Relaxed structures: Pm-3m Cu3Au(110) on Pm-3n V3Si(110)

3 cells of Cu3Au(110) on 2 of V3Si(110), with [1-11] along [1-10]; the film is strained by +2.4% and +2.4% in the plane and −1.6% along its normal. The learned potential PET-MAD placed the film on the substrate, for up to three pairs of terminations. DFT then relaxed up to 6 Å on each side of the interface, with the rest of the substrate held and the rest of the film rigid, and the same atoms of each slab alone.

The interface (15 Au, 45 Cu, 16 Si and 48 V atoms), relaxed in r2SCAN+rVV10:
124
Lattice="0 6.6093 0 -9.3469 0 0 0 0 38.4" pbc="T T F"
Si -9.345 6.536 6.849
Si -4.672 6.536 6.849
Si -7.007 3.369 6.852
Si -2.334 3.369 6.852
V -9.345 4.045 7.398
V -4.671 4.045 7.398
V -7.009 5.863 7.402
V -2.336 5.863 7.402
V -8.179 1.649 8.307
V -5.84 1.648 8.307
V -3.505 1.649 8.307
V -1.167 1.648 8.307
V -7.011 4.215 9.15
V -2.338 4.215 9.15
V -4.674 5.692 9.147
V -0.001 5.692 9.147
Si -7.012 0.012 9.924
Si -2.339 0.012 9.924
Si -4.675 3.287 9.924
Si -0.001 3.287 9.924
V -4.674 0.827 10.745
V -0.001 0.827 10.745
V -7.01 2.474 10.745
V -2.336 2.474 10.745
V -8.178 4.955 11.576
V -5.84 4.957 11.576
V -3.504 4.955 11.576
V -1.166 4.957 11.576
V -7.01 0.826 12.391
V -2.337 0.826 12.391
V -4.673 2.478 12.391
V 0 2.478 12.391
Si -4.673 0 13.218
Si 0 0 13.218
Si -7.01 3.305 13.218
Si -2.337 3.305 13.218
V -9.338 4.127 14.031
V -4.664 4.115 14.037
V -6.995 5.782 14.034
V -2.318 5.781 14.04
V -3.491 1.65 14.87
V -8.168 1.651 14.87
V -5.846 1.654 14.854
V -1.17 1.654 14.869
V -7.018 4.138 15.692
V -2.341 4.129 15.702
V -4.671 5.775 15.694
V -0.002 5.789 15.7
Si -7.021 0.018 16.465
Si -2.344 0.001 16.464
Si -4.68 3.262 16.487
Si -0.008 3.299 16.477
V -4.669 0.861 17.432
V -0.008 0.894 17.409
V -7.073 2.407 17.401
V -2.341 2.393 17.402
V -5.721 5.046 17.897
V -1.056 5.055 17.965
V -8.032 4.819 18.192
V -3.362 4.838 18.211
V -2.394 0.515 18.933
V -6.925 0.559 18.951
V -5.253 2.711 18.962
V -0.502 2.791 18.959
Au -9.306 0.303 20.115
Cu -4.636 0.353 20.127
Cu -7.652 2.642 20.183
Au -2.988 2.715 20.233
Cu -1.669 4.917 20.333
Au -6.284 4.855 20.379
Cu -8.658 4.729 21.418
Cu -3.901 4.855 21.505
Cu -7.001 0.462 21.575
Cu -2.308 0.459 21.578
Cu -0.706 2.533 21.584
Cu -5.38 2.61 21.569
Cu -9.29 0.379 22.772
Au -4.639 0.419 22.808
Au -7.746 2.638 22.819
Cu -3.083 2.627 22.812
Cu -6.191 4.827 22.879
Au -1.536 4.806 22.855
Cu -6.967 0.429 24.135
Cu -2.298 0.413 24.128
Cu -5.417 2.608 24.136
Cu -0.732 2.609 24.134
Cu -8.53 4.835 24.087
Cu -3.862 4.819 24.108
Au -9.308 0.414 25.394
Cu -4.635 0.414 25.394
Cu -7.75 2.617 25.394
Au -3.077 2.617 25.394
Au -6.192 4.82 25.394
Cu -1.519 4.82 25.394
Cu -6.971 0.414 26.691
Cu -2.298 0.414 26.691
Cu -5.414 2.617 26.691
Cu -0.74 2.617 26.691
Cu -8.529 4.82 26.691
Cu -3.856 4.82 26.691
Cu -9.308 0.414 27.997
Au -4.633 0.414 27.971
Au -7.749 2.617 27.971
Cu -3.077 2.617 27.997
Cu -6.192 4.82 27.997
Au -1.517 4.82 27.971
Cu -6.987 0.39 29.205
Cu -2.279 0.439 29.206
Cu -5.395 2.643 29.206
Cu -0.755 2.593 29.205
Cu -8.511 4.846 29.206
Cu -3.871 4.796 29.205
Cu -4.631 0.418 30.603
Cu -7.747 2.621 30.603
Cu -1.515 4.824 30.603
Au -9.304 0.417 30.653
Au -3.073 2.62 30.653
Au -6.188 4.823 30.653
Cu -2.361 0.323 31.616
Cu -6.9 0.513 31.615
Cu -5.477 2.526 31.616
Cu -0.668 2.717 31.615
Cu -8.593 4.729 31.616
Cu -3.784 4.92 31.615

The strained slab of Pm-3m Cu3Au(110) alone (15 Au and 45 Cu atoms), relaxed in r2SCAN+rVV10:
60
Lattice="0 6.6093 0 -9.3469 0 0 0 0 25.6" pbc="T T F"
Au -9.221 0.402 7.162
Cu -4.548 0.402 7.173
Cu -7.664 2.604 7.173
Au -2.992 2.606 7.161
Au -6.107 4.808 7.162
Cu -1.436 4.81 7.173
Cu -6.872 0.421 8.341
Cu -2.224 0.385 8.341
Cu -5.34 2.586 8.341
Cu -0.642 2.624 8.339
Cu -8.457 4.788 8.339
Cu -3.758 4.827 8.342
Cu -9.223 0.403 9.692
Au -4.548 0.403 9.695
Au -7.665 2.605 9.695
Cu -2.991 2.606 9.692
Cu -6.107 4.809 9.692
Au -1.433 4.809 9.695
Cu -6.888 0.399 10.963
Cu -2.21 0.406 10.964
Cu -5.325 2.609 10.963
Cu -0.657 2.602 10.963
Cu -8.44 4.812 10.963
Cu -3.772 4.805 10.964
Au -9.223 0.402 12.245
Cu -4.549 0.402 12.245
Cu -7.665 2.606 12.245
Au -2.991 2.606 12.245
Au -6.107 4.809 12.245
Cu -1.434 4.809 12.245
Cu -6.886 0.402 13.542
Cu -2.212 0.402 13.542
Cu -5.328 2.606 13.542
Cu -0.655 2.606 13.542
Cu -8.444 4.809 13.542
Cu -3.77 4.809 13.542
Cu -9.223 0.403 14.848
Au -4.548 0.403 14.822
Au -7.663 2.606 14.822
Cu -2.991 2.606 14.848
Cu -6.107 4.809 14.848
Au -1.432 4.809 14.822
Cu -6.901 0.379 16.056
Cu -2.194 0.428 16.056
Cu -5.31 2.631 16.056
Cu -0.67 2.582 16.056
Cu -8.425 4.834 16.056
Cu -3.786 4.785 16.056
Au -9.219 0.405 17.504
Cu -4.545 0.407 17.454
Cu -7.661 2.61 17.454
Au -2.987 2.608 17.504
Au -6.103 4.811 17.504
Cu -1.43 4.813 17.454
Cu -2.276 0.311 18.467
Cu -6.814 0.502 18.466
Cu -5.392 2.514 18.467
Cu -0.583 2.705 18.466
Cu -8.507 4.717 18.467
Cu -3.699 4.908 18.466

The interface (15 Au, 45 Cu, 16 Si and 48 V atoms), relaxed in r2SCAN+rVV10:
124
Lattice="0 6.6093 0 -9.3469 0 0 0 0 38.4" pbc="T T F"
Si -7.007 3.369 6.811
Si -2.334 3.369 6.811
Si -9.345 6.536 6.808
Si -4.672 6.536 6.808
V -9.345 4.045 7.357
V -4.671 4.045 7.357
V -7.009 5.863 7.361
V -2.336 5.863 7.361
V -8.179 1.649 8.266
V -5.84 1.648 8.266
V -3.505 1.649 8.266
V -1.167 1.648 8.266
V -7.011 4.215 9.109
V -2.338 4.215 9.109
V -4.674 5.692 9.106
V -0.001 5.692 9.106
Si -7.012 0.012 9.883
Si -2.339 0.012 9.883
Si -4.675 3.287 9.883
Si -0.001 3.287 9.883
V -4.674 0.827 10.703
V -0.001 0.827 10.703
V -7.01 2.474 10.704
V -2.336 2.474 10.704
V -8.178 4.955 11.535
V -5.84 4.957 11.535
V -3.504 4.955 11.535
V -1.166 4.957 11.535
V -7.01 0.826 12.35
V -2.337 0.826 12.35
V -4.673 2.478 12.35
V 0 2.478 12.35
Si -4.673 0 13.177
Si 0 0 13.177
Si -7.01 3.305 13.177
Si -2.337 3.305 13.177
V -9.337 4.121 14
V -4.665 4.12 13.995
V -6.993 5.779 13.997
V -2.32 5.778 13.995
V -3.494 1.649 14.823
V -8.168 1.652 14.832
V -5.851 1.65 14.816
V -1.169 1.656 14.818
V -7.016 4.126 15.658
V -2.337 4.132 15.659
V -4.675 5.78 15.652
V -0.001 5.775 15.661
Si -2.345 0.003 16.41
Si -4.681 3.288 16.425
Si -0.004 3.287 16.447
Si -7.021 6.608 16.42
V -4.677 0.878 17.377
V -0.011 0.883 17.397
V -7.049 2.387 17.369
V -2.394 2.395 17.36
V -5.728 5.046 17.916
V -1.037 5.073 17.921
V -8.018 4.806 18.191
V -3.362 4.836 18.162
V -7.039 0.52 18.892
V -2.377 0.548 18.859
V -5.158 2.736 18.864
V -0.531 2.76 18.903
Cu -4.723 0.212 19.978
Cu -0.018 0.375 20.015
Cu -7.67 2.619 20.086
Cu -2.938 2.716 20.103
Cu -6.255 4.81 20.28
Cu -1.685 4.802 20.265
Au -8.638 4.768 21.23
Cu -3.962 4.757 21.229
Cu -7.077 0.376 21.393
Au -2.403 0.409 21.438
Au -5.39 2.471 21.424
Cu -0.716 2.51 21.397
Cu -4.726 0.273 22.646
Cu -0.013 0.336 22.653
Cu -7.786 2.567 22.656
Cu -3.086 2.605 22.674
Cu -6.275 4.701 22.722
Cu -1.553 4.782 22.721
Cu -8.578 4.749 23.899
Au -3.906 4.75 23.931
Au -7.025 0.339 23.972
Cu -2.346 0.344 23.991
Cu -5.448 2.53 23.986
Au -0.775 2.545 23.976
Cu -4.679 0.34 25.238
Cu -0.006 0.34 25.238
Cu -7.795 2.543 25.238
Cu -3.122 2.543 25.238
Cu -6.237 4.746 25.238
Cu -1.564 4.746 25.238
Cu -7.016 0.34 26.535
Au -2.343 0.34 26.535
Au -5.458 2.543 26.535
Cu -0.785 2.543 26.535
Au -8.574 4.746 26.535
Cu -3.901 4.746 26.535
Cu -4.675 0.345 27.829
Cu -0.009 0.336 27.829
Cu -7.79 2.548 27.829
Cu -3.125 2.539 27.829
Cu -6.24 4.742 27.829
Cu -1.559 4.751 27.829
Au -7.014 0.34 29.082
Cu -2.346 0.343 29.103
Cu -5.462 2.546 29.103
Au -0.782 2.543 29.082
Cu -8.577 4.749 29.103
Au -3.898 4.746 29.082
Cu -9.345 0.346 30.448
Cu -4.68 0.334 30.448
Cu -7.795 2.537 30.448
Cu -3.114 2.549 30.448
Cu -1.564 4.74 30.448
Cu -6.23 4.752 30.448
Cu -7.013 0.342 31.607
Cu -0.781 2.546 31.607
Cu -3.897 4.749 31.607
Au -2.339 0.34 31.65
Au -5.454 2.543 31.65
Au -8.57 4.746 31.65

The strained slab of Pm-3m Cu3Au(110) alone (15 Au and 45 Cu atoms), relaxed in r2SCAN+rVV10:
60
Lattice="0 6.6093 0 -9.3469 0 0 0 0 25.6" pbc="T T F"
Cu -4.68 0.224 7.133
Cu -9.219 0.415 7.133
Cu -7.796 2.427 7.133
Cu -2.987 2.618 7.133
Cu -1.565 4.63 7.133
Cu -6.103 4.821 7.133
Cu -6.95 0.319 8.144
Au -2.276 0.318 8.096
Au -5.391 2.521 8.096
Cu -0.718 2.522 8.144
Au -8.507 4.724 8.096
Cu -3.834 4.725 8.144
Cu -9.304 0.293 9.543
Cu -4.597 0.341 9.542
Cu -7.713 2.544 9.542
Cu -3.072 2.496 9.543
Cu -6.188 4.699 9.543
Cu -1.481 4.747 9.542
Au -6.951 0.316 10.775
Cu -2.278 0.317 10.75
Cu -5.394 2.52 10.75
Au -0.719 2.519 10.775
Cu -8.509 4.723 10.75
Au -3.835 4.722 10.775
Cu -9.289 0.316 12.055
Cu -4.615 0.316 12.055
Cu -7.731 2.519 12.055
Cu -3.058 2.519 12.055
Cu -6.173 4.722 12.055
Cu -1.5 4.722 12.055
Cu -6.952 0.316 13.352
Au -2.279 0.316 13.352
Au -5.394 2.519 13.352
Cu -0.721 2.519 13.352
Au -8.51 4.722 13.352
Cu -3.836 4.722 13.352
Cu -9.292 0.311 14.646
Cu -4.611 0.321 14.646
Cu -7.726 2.524 14.646
Cu -3.061 2.514 14.646
Cu -6.176 4.718 14.646
Cu -1.495 4.727 14.646
Au -6.95 0.315 15.899
Cu -2.282 0.319 15.92
Cu -5.397 2.522 15.92
Au -0.718 2.518 15.899
Cu -8.513 4.725 15.92
Au -3.834 4.722 15.899
Cu -9.281 0.322 17.264
Cu -4.615 0.31 17.265
Cu -7.731 2.513 17.265
Cu -3.05 2.525 17.264
Cu -6.165 4.728 17.264
Cu -1.5 4.716 17.265
Cu -6.948 0.318 18.424
Cu -0.717 2.522 18.424
Cu -3.833 4.725 18.424
Au -2.275 0.316 18.467
Au -5.39 2.519 18.467
Au -8.506 4.722 18.467

The interface (15 Au, 45 Cu, 16 Si and 48 V atoms), relaxed in r2SCAN+rVV10:
124
Lattice="0 6.6093 0 -9.3469 0 0 0 0 38.4" pbc="T T F"
Si -9.345 6.562 6.629
Si -4.672 6.562 6.629
V -9.344 4.077 7.339
V -4.67 4.077 7.339
V -7.008 5.958 7.324
V -2.335 5.958 7.324
V -8.199 1.619 8.205
V -5.825 1.623 8.198
V -3.525 1.619 8.205
V -1.152 1.623 8.198
V -7.012 4.191 8.824
V -2.338 4.191 8.824
V -4.674 5.684 8.949
V -0.001 5.684 8.949
Si -4.676 3.301 9.784
Si -0.002 3.301 9.784
Si -7.011 6.604 9.794
Si -2.337 6.604 9.794
V -4.674 0.833 10.581
V -0.001 0.833 10.581
V -7.011 2.51 10.55
V -2.337 2.51 10.55
V -8.18 4.956 11.415
V -5.837 4.958 11.416
V -3.506 4.956 11.415
V -1.164 4.958 11.416
V -7.01 0.826 12.222
V -2.337 0.826 12.222
V -4.673 2.478 12.222
V 0 2.478 12.222
Si -4.673 0 13.049
Si 0 0 13.049
Si -7.01 3.305 13.049
Si -2.337 3.305 13.049
V -4.673 4.131 13.875
V 0 4.131 13.875
V -7.01 5.783 13.875
V -2.337 5.783 13.875
V -8.179 1.655 14.703
V -5.832 1.654 14.692
V -3.495 1.653 14.71
V -1.161 1.653 14.704
V -6.992 4.167 15.527
V -2.316 4.163 15.538
V -4.653 5.8 15.543
V -9.34 5.802 15.555
Si -6.995 0.018 16.317
Si -2.319 0.014 16.338
Si -9.328 3.308 16.33
Si -4.642 3.288 16.324
V -6.987 2.418 17.094
V -2.315 2.42 17.152
V -9.322 0.891 17.264
V -4.654 0.879 17.255
V -5.847 4.94 17.814
V -1.181 4.948 17.89
V -8.199 5.04 18.001
V -3.525 5.007 17.994
V -4.714 2.669 18.83
V -0.049 2.684 18.814
V -6.774 0.677 18.852
V -2.128 0.689 18.889
Si -7.05 3.229 19.329
Si -2.382 3.221 19.434
Cu -4.501 0.047 19.792
Cu -9.197 0.087 19.82
Cu -5.785 4.75 20.299
Cu -0.952 4.725 20.411
Cu -8.028 1.891 20.785
Cu -3.5 1.808 20.929
Cu -5.735 2.492 21.408
Cu -8.096 4.33 21.378
Au -3.566 4.446 21.413
Au -0.969 2.278 21.491
Cu -2.074 6.547 21.484
Au -6.7 0.016 21.614
Cu -9.131 0.084 22.633
Cu -4.341 0.152 22.719
Cu -5.877 4.539 22.902
Cu -1.278 4.527 22.895
Cu -7.665 2.225 23.056
Cu -2.909 2.479 23.104
Au -2.058 0.156 24.113
Au -5.24 2.307 24.109
Cu -0.551 2.35 24.124
Au -8.296 4.57 24.071
Cu -3.654 4.629 24.104
Cu -6.737 0.106 24.164
Cu -9.096 0.141 25.423
Cu -4.423 0.141 25.423
Cu -7.538 2.344 25.423
Cu -2.865 2.344 25.423
Cu -5.981 4.547 25.423
Cu -1.307 4.547 25.423
Au -6.76 0.141 26.72
Cu -2.086 0.141 26.72
Cu -5.202 2.344 26.72
Au -0.528 2.344 26.72
Cu -8.318 4.547 26.72
Au -3.644 4.547 26.72
Cu -9.092 0.145 28.015
Cu -4.426 0.136 28.014
Cu -7.542 2.339 28.014
Cu -2.86 2.348 28.015
Cu -1.31 4.542 28.014
Cu -5.976 4.551 28.015
Cu -6.763 0.143 29.288
Au -2.084 0.14 29.267
Au -5.199 2.343 29.267
Cu -0.532 2.347 29.288
Au -8.315 4.546 29.267
Cu -3.647 4.55 29.288
Cu -9.097 0.134 30.633
Cu -4.415 0.147 30.633
Cu -7.531 2.35 30.633
Cu -2.865 2.337 30.633
Cu -5.981 4.54 30.633
Cu -1.3 4.553 30.633
Au -6.756 0.141 31.835
Cu -2.083 0.143 31.792
Cu -5.198 2.346 31.792
Au -0.524 2.344 31.835
Cu -8.314 4.549 31.792
Au -3.64 4.547 31.835
